Relaxed structures from a DFT study of gaseous MgCl(OtBu); name: (tert-butoxo)chloromagnesium

They can include metastable forms and fragments. An ion may have rearranged or come apart. Learned potentials proposed many of the starting structures.

The neutral form of MgCl(OtBu) (4 C, 1 Cl, 9 H, 1 Mg and 1 O atoms, singlet), relaxed in ωB97X-D3(BJ):
16
pbc="F F F"
Mg -1.953 1.589 -1.586
Cl -3.391 2.745 -2.742
C 1.477 0.619 0.077
C 0.119 -0.094 0.095
C -0.395 -0.212 1.535
C 0.249 -1.488 -0.534
O -0.798 0.657 -0.654
H 2.234 0.064 0.655
H 1.38 1.627 0.512
H 1.838 0.721 -0.959
H -1.379 -0.708 1.546
H -0.506 0.789 1.981
H 0.295 -0.797 2.165
H -0.73 -1.993 -0.539
H 0.961 -2.118 0.022
H 0.6 -1.402 -1.575

The cation of MgCl(OtBu) (4 C, 1 Cl, 9 H, 1 Mg and 1 O atoms, charge +1, doublet), relaxed in ωB97X-D3(BJ):
16
pbc="F F F"
Mg -2.372 0.478 -1.847
Cl -4.056 0.629 -3.143
C 1.322 1.017 -0.154
C 0.122 0.122 0.148
C -0.332 0.084 1.605
C 0.592 -1.443 -0.244
O -0.881 0.272 -0.721
H 2.175 0.749 0.485
H 1.04 2.059 0.066
H 1.622 0.946 -1.209
H -1.159 -0.626 1.751
H -0.674 1.092 1.888
H 0.503 -0.193 2.263
H -0.247 -2.12 -0.047
H 1.427 -1.605 0.452
H 0.917 -1.459 -1.291

The anion of MgCl(OtBu) (4 C, 1 Cl, 9 H, 1 Mg and 1 O atoms, charge -1, doublet), relaxed in ωB97X-D3(BJ):
16
pbc="F F F"
Mg -1.469 -0.271 -2.585
Cl 0.482 -0.669 -3.786
C 0.758 1.165 -0.206
C -0.242 0.053 0.17
C -0.822 0.344 1.568
C 0.498 -1.299 0.197
O -1.285 0.012 -0.749
H 1.59 1.241 0.517
H 0.233 2.135 -0.242
H 1.177 0.963 -1.205
H -1.545 -0.444 1.838
H -1.361 1.305 1.551
H -0.038 0.388 2.346
H -0.213 -2.102 0.452
H 1.321 -1.31 0.935
H 0.917 -1.511 -0.8

The neutral form of Mg(OtBu) (4 C, 9 H, 1 Mg and 1 O atoms, doublet), relaxed in ωB97X-D3(BJ):
15
pbc="F F F"
Mg -0.15 -1.742 -2.844
C -1.031 -0.657 0.85
C -0.007 -0.088 -0.142
C -0.331 1.383 -0.44
C 1.407 -0.203 0.443
O -0.07 -0.818 -1.331
H -0.811 -1.718 1.051
H -2.045 -0.59 0.424
H -1.02 -0.111 1.808
H 0.393 1.788 -1.165
H -0.294 2.002 0.472
H -1.339 1.466 -0.876
H 1.506 0.359 1.387
H 1.647 -1.26 0.641
H 2.144 0.19 -0.275

The cation of Mg(OtBu) (4 C, 9 H, 1 Mg and 1 O atoms, charge +1, singlet), relaxed in ωB97X-D3(BJ):
15
pbc="F F F"
Mg 1.176 -1.473 -1.782
C -0.835 -0.718 1.076
C -0.195 -0.131 -0.181
C -0.723 1.269 -0.49
C 1.35 -0.067 0.013
O -0.472 -0.992 -1.293
H -0.44 -1.724 1.288
H -1.919 -0.809 0.915
H -0.663 -0.078 1.955
H -0.246 1.679 -1.396
H -0.548 1.963 0.347
H -1.804 1.21 -0.676
H 1.695 0.567 0.843
H 1.77 -1.078 0.266
H 1.853 0.383 -0.885

The anion of Mg(OtBu) (4 C, 9 H, 1 Mg and 1 O atoms, charge -1, singlet), relaxed in ωB97X-D3(BJ):
15
pbc="F F F"
Mg -0.097 -1.806 -2.911
C -1.039 -0.644 0.858
C -0.013 -0.096 -0.156
C -0.328 1.388 -0.437
C 1.401 -0.201 0.455
O -0.074 -0.819 -1.326
H -0.825 -1.707 1.058
H -2.051 -0.579 0.427
H -1.023 -0.091 1.815
H 0.396 1.787 -1.166
H -0.289 2.008 0.479
H -1.334 1.472 -0.88
H 1.496 0.366 1.399
H 1.638 -1.26 0.651
H 2.141 0.183 -0.266
